Relaxed structures from a DFT study of interstitial Co in HfO2 (P21/c)

They can include metastable forms, forms that only their symmetry keeps from distorting, and reference structures, such as a clean host or a free molecule. Many lattices were held, and may come from another functional. Learned potentials proposed many of the starting structures, and made any amorphous part.

A supercell with the defect (1 Co, 48 Hf and 96 O atoms, charge +2, net moment 3 μB), relaxed in HSE06:
145
Lattice="-4.2489 10.3633 -5.2169 4.2489 10.3633 5.2169 11.0918 -5.1816 -5.2374" pbc="T T T"
Hf 7.73 5.393 -8.929
O 6.171 6.52 -7.957
O 6.651 3.843 -7.728
O 6.667 9.026 -7.739
O 8.472 0.862 -7.045
O 8.459 6.033 -7.025
O 3.372 6.065 -7.038
O 8.503 11.203 -7.046
Hf 5.091 4.97 -6.756
Hf 5.092 10.145 -6.778
Hf 7.289 2.369 -6.312
Hf 2.214 7.573 -6.307
Hf 7.301 7.555 -6.32
O 9.036 -1.72 -6.047
O 9.016 3.425 -6.044
O 3.901 3.471 -6.033
O -1.204 8.632 -6.028
O 9.044 8.616 -6.036
O 3.913 8.657 -6.025
O 10.861 -3.924 -5.351
O 10.855 1.243 -5.358
O 5.774 11.644 -5.382
O 5.719 1.26 -5.331
O 0.636 6.45 -5.333
O 5.728 6.444 -5.344
O 10.754 6.385 -5.278
O 0.661 11.606 -5.311
O 10.856 11.598 -5.345
O 6.21 3.924 -5.116
O 1.094 9.095 -5.114
O 6.214 9.129 -5.123
O 8.035 1.72 -4.421
O 2.934 6.913 -4.418
O 8 6.932 -4.404
O -2.171 12.074 -4.415
O 2.971 12.107 -4.377
O 8.026 12.112 -4.432
Hf 4.876 13.198 -4.314
Hf 9.781 -2.369 -4.156
Hf 9.759 2.792 -4.158
Hf 4.643 2.806 -4.142
Hf -0.484 7.972 -4.14
Hf 4.651 7.993 -4.146
Hf 9.696 7.991 -4.095
Hf -0.462 13.147 -4.135
Hf 9.769 13.171 -4.148
Hf 6.872 0.217 -3.693
Hf 12.001 0.198 -3.732
Hf 1.768 5.401 -3.69
Hf 6.86 5.391 -3.707
Hf 11.975 5.357 -3.674
Hf 1.703 10.502 -3.705
Hf 6.873 10.586 -3.706
Hf 11.978 10.582 -3.69
Hf 6.914 15.797 -3.707
O 8.603 4.333 -3.451
O 8.598 -0.862 -3.422
O 3.478 4.315 -3.414
O -1.642 9.481 -3.409
O 3.454 9.503 -3.403
O 8.568 9.524 -3.421
O 3.5 14.63 -3.443
O 8.612 14.695 -3.443
O 10.451 1.325 -2.756
O 5.307 1.343 -2.713
O 0.192 6.514 -2.728
O 5.304 6.525 -2.724
O 10.416 6.526 -2.712
O 0.164 11.672 -2.676
O 10.403 11.701 -2.728
O 5.234 11.755 -2.749
O 5.302 16.881 -2.72
Co 2.994 12.951 -2.613
O 5.816 14.238 -2.555
O 5.786 -1.333 -2.503
O 0.671 3.838 -2.517
O 5.791 3.848 -2.497
O 10.903 3.837 -2.539
O 0.676 9.028 -2.509
O 5.775 9.047 -2.508
O 10.868 9.039 -2.494
O 0.743 14.154 -2.481
O 2.5 0.867 -1.816
O 7.622 0.881 -1.793
O 2.499 6.047 -1.806
O 12.716 6.03 -1.801
O 7.614 6.052 -1.821
O 7.57 11.236 -1.82
O 2.479 11.276 -1.785
O 2.524 16.404 -1.827
Hf 9.344 5.006 -1.577
Hf 4.211 -0.219 -1.54
Hf -0.893 4.964 -1.538
Hf 4.215 4.965 -1.528
Hf -0.936 10.111 -1.523
Hf 4.235 10.116 -1.514
Hf 9.318 10.164 -1.519
Hf -0.894 15.322 -1.525
Hf 4.276 15.407 -1.525
Hf 11.623 2.372 -1.157
Hf 1.335 2.375 -1.088
Hf 6.444 2.39 -1.098
Hf 1.321 7.55 -1.081
Hf 6.445 7.553 -1.098
Hf 11.561 7.571 -1.092
Hf 6.441 12.761 -1.096
Hf 1.328 17.915 -1.085
Hf 1.103 12.711 -0.918
O 3.008 13.8 -0.853
O 3.064 3.446 -0.803
O 13.319 3.43 -0.848
O 8.196 3.468 -0.835
O 8.154 8.646 -0.817
O 3.033 8.661 -0.798
O 4.874 6.44 -0.112
O 9.987 6.453 -0.113
O 4.855 11.623 -0.133
O 10.566 3.979 0.026
O 0.26 3.922 0.101
O 5.372 3.921 0.12
O 0.24 9.092 0.099
O 5.354 9.104 0.1
O 10.463 9.12 0.106
O 5.318 14.301 0.08
O 0.25 19.464 0.113
O 0.205 14.265 0.152
O 2.073 6.899 0.803
O 7.195 6.884 0.785
O 12.302 6.939 0.793
O 2.031 12.078 0.823
O 7.163 12.099 0.788
O 2.066 17.251 0.794
Hf 3.782 7.992 1.084
Hf 8.907 7.995 1.067
Hf 3.783 13.155 1.085
Hf 5.993 5.428 1.502
Hf 6.012 10.579 1.515
O 2.656 4.308 1.807
O 2.614 9.494 1.807
O 7.728 9.498 1.792
O 2.605 14.665 1.779
O 4.453 6.498 2.494
O 4.437 11.697 2.484
O 4.924 9.02 2.711
Hf 3.367 10.153 3.693
